Relaxed structures from a DFT study of the aqueous equilibrium C2H4N4 ⇌ C2H3N4⁻ + H⁺; ligand, in any protonation state: 3-amino-1,2,4-triazole

They can include metastable forms and fragments. Learned potentials proposed many of the starting structures.

A dissolved species (2 C, 4 H and 4 N atoms, singlet), relaxed in B3LYP-D4 in a continuum of water:
10
pbc="F F F"
C -0.202 -1.107 1.359
N 0.146 0.204 1.229
C 0.144 0.392 -0.093
N 0.487 1.538 -0.743
N -0.191 -0.764 -0.708
N -0.418 -1.741 0.222
H -0.3 -1.606 2.324
H 0.454 2.387 -0.185
H 0.162 1.648 -1.701
H -0.281 -0.95 -1.704

A dissolved species (2 C, 4 H and 4 N atoms, singlet), relaxed in B3LYP-D4 in a continuum of water:
10
pbc="F F F"
C -0.924 0.35 1.183
N 0.314 0.698 0.848
C 0.5 0.073 -0.355
N 1.651 0.222 -1.093
N -0.55 -0.634 -0.768
N -1.45 -0.436 0.236
H -1.462 0.64 2.085
H 1.814 -0.496 -1.795
H 2.48 0.446 -0.548
H -2.373 -0.863 0.206

A dissolved species with 12 outer waters (2 C, 28 H, 4 N and 12 O atoms, singlet), relaxed in B3LYP-D4 in a continuum of water:
46
pbc="F F F"
C -1.962 -0.946 2.508
N -1.721 0.371 2.264
C -1.198 0.374 1.031
N -0.725 1.459 0.35
N -1.136 -0.888 0.568
N -1.621 -1.743 1.514
H -2.399 -1.317 3.434
H -0.984 2.365 0.739
H -0.754 1.399 -0.676
H -0.678 -1.223 -0.307
O -1.886 -4.47 1.13
H -1.809 -3.484 1.258
H -2.748 -4.603 0.708
O -1.792 2.605 3.85
H -1.288 2.407 4.653
H -1.793 1.754 3.322
O 0.155 -3.986 -2.748
H 0.172 -4.555 -1.936
H 0.906 -4.282 -3.283
O 2.128 1.57 0.346
H 2.354 2.253 1.024
H 1.146 1.497 0.409
O 2.319 3.532 2.266
H 1.366 3.793 2.212
H 2.813 4.329 2.022
O 2.807 -0.962 -0.482
H 2.653 -0.072 -0.084
H 2.991 -1.545 0.27
O -0.329 1.017 -2.575
H 0.533 1.497 -2.556
H -0.096 0.083 -2.359
O 2.094 2.351 -2.29
H 2.823 1.916 -2.757
H 2.218 2.111 -1.338
O 0.371 -1.485 -1.678
H 1.271 -1.384 -1.285
H 0.34 -2.376 -2.107
O -0.375 4.067 2.042
H -0.635 4.999 2.102
H -0.886 3.605 2.756
O 0.102 -5.461 -0.455
H 0.922 -5.37 0.054
H -0.607 -5.091 0.132
O -1.519 1.236 -5.038
H -1.109 1.157 -4.141
H -2.436 1.498 -4.867

A dissolved species with 12 outer waters (2 C, 28 H, 4 N and 12 O atoms, singlet), relaxed in B3LYP-D4 in a continuum of water:
46
pbc="F F F"
C -1.256 -1.788 1.99
N -0.678 -0.557 1.932
C -0.809 -0.208 0.644
N -0.327 0.922 0.05
N -1.436 -1.194 -0.024
N -1.725 -2.214 0.834
H -1.329 -2.375 2.905
H -0.117 1.707 0.676
H -0.813 1.198 -0.813
H -1.634 -1.259 -1.046
O -3.592 -3.459 -2.826
H -4.523 -3.207 -2.921
H -3.505 -3.779 -1.891
O 0.663 3.361 1.457
H 0.359 4.225 1.141
H 0.496 3.355 2.436
O 3.175 2.5 0.885
H 3.799 3.23 0.759
H 2.296 2.917 1.081
O 0.219 3.066 4.112
H 0.853 3.523 4.685
H 0.5 2.108 4.118
O -1.922 1.393 -2.413
H -1.503 1.817 -3.177
H -1.971 0.437 -2.646
O 3.514 0.591 2.84
H 4.147 0.901 3.505
H 3.472 1.314 2.169
O 0.943 0.483 3.93
H 1.852 0.493 3.551
H 0.36 0.127 3.205
O -3.176 -4.311 -0.253
H -3.995 -4.402 0.257
H -2.668 -3.583 0.2
O 2.372 0.412 -0.791
H 1.427 0.521 -0.53
H 2.812 1.158 -0.328
O -1.867 -1.329 -2.772
H -1.013 -1.616 -3.182
H -2.508 -2.074 -2.881
O 0.557 -1.968 -3.872
H 1.171 -1.203 -3.724
H 0.982 -2.718 -3.429
O 2.233 0.169 -3.485
H 2.316 0.333 -2.509
H 1.849 0.981 -3.847

A dissolved species with 12 outer waters (2 C, 28 H, 4 N and 12 O atoms, singlet), relaxed in B3LYP-D4 in a continuum of water:
46
pbc="F F F"
C -1.763 -0.282 3.09
N -0.89 0.754 2.967
C -0.737 0.887 1.642
N 0.112 1.744 1.005
N -1.495 -0.033 1.017
N -2.156 -0.791 1.939
H -2.113 -0.663 4.049
H 0.423 2.549 1.563
H -0.11 1.961 0.026
H -1.569 -0.211 -0.003
O -3.037 -3.106 0.601
H -3.331 -2.702 -0.249
H -2.804 -2.329 1.167
O 0.715 -2.031 -1.062
H 0.311 -2.86 -0.702
H 1.371 -2.282 -1.754
O -1.349 -0.429 -1.778
H -1.009 0.483 -1.937
H -0.556 -1.004 -1.629
O 2.208 -0.225 0.369
H 1.616 -0.906 -0.034
H 1.61 0.516 0.607
O 3.502 0.208 -1.953
H 3.098 0.115 -1.045
H 4.445 0.383 -1.809
O 1.098 3.985 2.731
H 0.538 4.774 2.687
H 0.807 3.512 3.549
O 0.286 2.391 4.819
H -0.183 1.762 4.194
H -0.413 2.765 5.377
O -3.676 -1.862 -1.815
H -4.438 -1.268 -1.742
H -2.889 -1.269 -1.867
O 2.745 -2.278 -2.925
H 3.089 -1.386 -2.676
H 2.449 -2.186 -3.843
O -0.609 -4.183 -0.022
H -1.499 -3.817 0.233
H -0.229 -4.519 0.803
O -0.355 2.128 -1.91
H 0.513 2.19 -2.386
H -0.917 2.813 -2.3
O 2.05 2.179 -3.184
H 2.626 1.504 -2.745
H 2.515 3.021 -3.066

A dissolved species with 12 outer waters (2 C, 28 H, 4 N and 12 O atoms, singlet), relaxed in B3LYP-D4 in a continuum of water:
46
pbc="F F F"
C -1.659 0.53 1.6
N -0.396 0.408 1.177
C -0.417 -0.739 0.438
N 0.68 -1.221 -0.248
N -1.616 -1.309 0.388
N -2.392 -0.478 1.137
H -2.053 1.326 2.23
H 0.634 -2.224 -0.425
H 1.589 -0.948 0.141
H -3.41 -0.678 1.264
O 0.681 -0.153 -2.863
H 0.702 -0.554 -1.953
H 1.293 -0.691 -3.389
O -5.397 -2.085 -1.228
H -5.841 -2.944 -1.28
H -4.459 -2.257 -1.515
O 2.993 3.141 1.532
H 2.713 2.349 2.044
H 3.492 2.763 0.776
O -5.093 -1.08 1.29
H -5.291 -1.775 1.936
H -5.261 -1.494 0.403
O 2.033 0.735 2.63
H 1.158 0.72 2.172
H 2.613 0.221 2.019
O 3.456 -0.484 0.622
H 4.211 -1.084 0.712
H 3.779 0.289 0.096
O 0.554 2.975 0.153
H 0.254 2.107 0.501
H 1.379 3.157 0.659
O -1.931 -0.53 -3.697
H -0.984 -0.389 -3.456
H -1.917 -0.804 -4.626
O 1.841 2.306 -2.2
H 1.305 2.57 -1.412
H 1.445 1.453 -2.492
O -2.794 -2.461 -1.889
H -2.355 -2.135 -1.065
H -2.52 -1.811 -2.578
O 1.573 -0.698 4.941
H 1.438 -1.615 4.661
H 1.755 -0.206 4.103
O 4.048 1.818 -0.727
H 4.867 1.988 -1.217
H 3.299 1.986 -1.363

A dissolved species with 12 outer waters (2 C, 28 H, 4 N and 12 O atoms, singlet), relaxed in B3LYP-D4 in a continuum of water:
46
pbc="F F F"
C -1.999 0.177 2.485
N -0.684 -0.022 2.603
C -0.264 -0.164 1.314
N 1.057 -0.308 0.961
N -1.25 -0.06 0.427
N -2.35 0.158 1.2
H -2.704 0.332 3.3
H 1.228 -0.809 0.081
H 1.664 -0.629 1.713
H -3.288 0.285 0.751
O 1.879 -1.75 -1.512
H 2.822 -1.439 -1.459
H 1.914 -2.707 -1.367
O -3.67 1.398 -2.602
H -3.958 0.862 -3.357
H -2.698 1.222 -2.517
O 1.236 -0.05 4.584
H 1.008 -0.724 5.242
H 0.48 -0.055 3.93
O 0.337 -0.933 -3.615
H -0.197 -1.688 -3.904
H 0.921 -1.289 -2.9
O -4.707 0.512 -0.186
H -4.385 0.803 -1.073
H -5.12 -0.369 -0.331
O 1.001 2.819 -2.057
H 0.24 2.184 -2.089
H 0.597 3.699 -2.099
O 3.481 -0.684 3.145
H 3.517 -1.651 3.088
H 2.681 -0.484 3.694
O 4.426 0.78 0.946
H 3.707 1.412 0.718
H 4.073 0.272 1.712
O 2.133 2.28 0.433
H 1.692 1.419 0.63
H 1.791 2.52 -0.46
O 4.393 -0.759 -1.299
H 4.443 -0.232 -0.457
H 5.093 -1.425 -1.224
O -1.011 0.956 -2.146
H -1.087 0.553 -1.239
H -0.593 0.256 -2.706
O -5.862 -2.017 -0.458
H -6.693 -2.015 -0.959
H -5.292 -2.636 -0.941

A dissolved species with 12 outer waters (2 C, 28 H, 4 N and 12 O atoms, singlet), relaxed in B3LYP-D4 in a continuum of water:
46
pbc="F F F"
C -0.567 1.631 2.046
N 0.358 2.234 1.296
C 0.316 1.552 0.117
N 1.087 1.868 -0.963
N -0.589 0.57 0.116
N -1.144 0.648 1.361
H -0.831 1.885 3.071
H 1.197 1.134 -1.658
H 1.948 2.366 -0.752
H -1.871 -0.039 1.646
O -1.58 -3.132 0.092
H -0.653 -2.88 0.286
H -2.11 -2.597 0.725
O 0.955 -1.888 0.329
H 0.411 -1.098 0.125
H 1.441 -1.609 1.146
O 0.377 -0.849 -3.595
H 0.344 0.074 -3.887
H -0.405 -0.955 -2.998
O 4.253 0.485 -1.258
H 4.03 1.274 -1.775
H 3.595 -0.204 -1.542
O -1.729 -1.08 -1.821
H -1.723 -1.919 -1.302
H -1.361 -0.425 -1.172
O 2.764 3.401 1.975
H 2.955 4.111 1.344
H 1.844 3.092 1.749
O 3.984 0.947 1.464
H 4.054 0.822 0.487
H 3.608 1.849 1.593
O -5.232 -0.561 0.457
H -4.949 -0.463 -0.49
H -5.498 0.328 0.735
O 2.239 -0.851 2.513
H 1.564 -0.33 2.975
H 2.866 -0.176 2.136
O -4.362 -0.442 -2.125
H -4.404 0.441 -2.522
H -3.394 -0.649 -2.054
O 2.515 -1.491 -1.936
H 2.024 -1.695 -1.105
H 1.806 -1.226 -2.568
O -3.013 -1.381 1.764
H -3.859 -1.092 1.326
H -3.261 -1.679 2.652

A dissolved species (2 C, 3 H and 4 N atoms, charge -1, singlet), relaxed in B3LYP-D4 in a continuum of water:
9
pbc="F F F"
C -0.932 1.3 -0.576
N 0.173 0.573 -0.889
C 0.165 -0.355 0.094
N 1.097 -1.394 0.166
N -0.853 -0.228 0.95
N -1.575 0.865 0.502
H -1.264 2.166 -1.154
H 2.014 -1.133 -0.191
H 1.175 -1.795 1.098

A dissolved species with 12 outer waters (2 C, 27 H, 4 N and 12 O atoms, charge -1, singlet), relaxed in B3LYP-D4 in a continuum of water:
45
pbc="F F F"
C -2.229 1.702 0.508
N -1.068 1.674 -0.195
C -0.169 1.334 0.75
N 1.173 1.076 0.489
N -0.722 1.153 1.953
N -2.068 1.407 1.788
H -3.197 1.943 0.067
H 1.528 1.501 -0.371
H 1.784 1.271 1.28
O 0.252 -1.515 -2.474
H -0.007 -0.564 -2.57
H 0.427 -1.64 -1.512
O 3.707 -2.275 -0.425
H 2.774 -2.2 -0.107
H 3.861 -3.225 -0.535
O 1.094 -1.717 0.172
H 0.526 -1.98 0.924
H 1.191 -0.732 0.279
O -3.591 0.388 3.795
H -3.078 0.834 3.05
H -3.89 1.111 4.366
O -1.752 -3.17 -3.368
H -1.321 -3.797 -3.967
H -1.022 -2.583 -3.052
O -1.555 2.579 -4.718
H -1.326 3.512 -4.592
H -1.073 2.104 -3.996
O 3.011 -1.002 -2.825
H 3.363 -1.45 -2.021
H 2.061 -1.256 -2.83
O -0.804 -1.741 2.281
H -1.026 -1.812 3.234
H -0.761 -0.769 2.154
O 2.45 1.62 -2.285
H 2.965 2.205 -2.86
H 2.761 0.7 -2.49
O -1.551 -1.127 4.969
H -0.828 -0.46 4.914
H -2.33 -0.634 4.619
O -0.26 1.192 -2.745
H -0.635 1.427 -1.842
H 0.691 1.441 -2.677
O 0.381 0.825 4.43
H -0.008 0.995 3.519
H 0.271 1.656 4.915

A dissolved species with 12 outer waters (2 C, 27 H, 4 N and 12 O atoms, charge -1, singlet), relaxed in B3LYP-D4 in a continuum of water:
45
pbc="F F F"
C 0.673 2.848 0.005
N 1.175 1.867 -0.79
C 0.961 0.755 -0.043
N 1.25 -0.533 -0.484
N 0.363 1.02 1.117
N 0.177 2.386 1.14
H 0.673 3.904 -0.264
H 2.046 -0.566 -1.13
H 1.389 -1.201 0.285
O 1.077 1.532 -5.07
H 1.207 0.656 -5.464
H 0.366 1.406 -4.391
O -0.536 -2.971 2.984
H -1.07 -3.516 2.361
H -0.899 -2.058 2.866
O -2.694 1.393 4.055
H -2.14 2.177 3.8
H -2.502 1.244 4.993
O -2.763 -1.704 0.264
H -2.189 -1.507 -0.511
H -2.355 -1.212 1.017
O -1.491 -0.484 2.391
H -0.759 0.063 1.963
H -1.95 0.131 3.01
O -1.05 -1.182 -1.892
H -0.184 -1.05 -1.406
H -0.912 -1.956 -2.458
O -2.157 -4.239 1.072
H -1.631 -4.661 0.375
H -2.404 -3.35 0.704
O 2.918 1.919 -2.95
H 2.346 1.823 -3.743
H 2.278 1.957 -2.185
O 1.818 -2.593 1.635
H 2.452 -2.24 2.276
H 0.991 -2.75 2.16
O -0.702 1.377 -3.002
H -0.067 1.663 -2.31
H -0.921 0.456 -2.732
O -1.123 3.457 3.236
H -0.628 3.096 2.426
H -1.644 4.204 2.905
O 3.687 -0.648 -2.391
H 3.469 -1.192 -3.161
H 3.457 0.279 -2.661

A dissolved species with 12 outer waters (2 C, 27 H, 4 N and 12 O atoms, charge -1, singlet), relaxed in B3LYP-D4 in a continuum of water:
45
pbc="F F F"
C 0.281 2.212 -1.241
N 1.185 1.212 -1.417
C 0.976 0.439 -0.325
N 1.627 -0.765 -0.097
N -0.001 0.909 0.458
N -0.441 2.07 -0.145
H 0.159 3.044 -1.936
H 2.57 -0.802 -0.5
H 1.641 -1.038 0.892
O -2.448 2.166 3.506
H -2.453 2.651 2.643
H -1.713 1.517 3.414
O -2.093 -1.08 -0.037
H -1.534 -1.713 -0.537
H -1.465 -0.357 0.181
O 0.21 -0.592 -3.534
H 0.062 -1.366 -2.946
H 0.541 0.095 -2.917
O 1.674 -1.5 2.893
H 1.355 -2.404 3.033
H 0.881 -0.929 3.039
O -2.639 -1.641 2.623
H -3.358 -1.009 2.856
H -2.521 -1.545 1.649
O -0.108 -2.481 -1.478
H 0.14 -3.418 -1.464
H 0.594 -2.004 -0.955
O -4.48 0.353 3.299
H -4.889 0.243 4.171
H -3.793 1.061 3.421
O 3.455 1.004 -3.014
H 3.18 0.452 -3.779
H 2.621 1.123 -2.481
O 2.469 -0.678 -5.067
H 1.624 -0.762 -4.555
H 2.882 -1.552 -5.015
O -2.419 3.449 1.064
H -3.235 3.247 0.582
H -1.691 2.949 0.569
O -0.533 0.16 3.035
H -1.246 -0.517 2.949
H -0.359 0.455 2.09
O 4.473 -0.829 -1.25
H 4.645 -1.647 -1.739
H 4.176 -0.179 -1.938
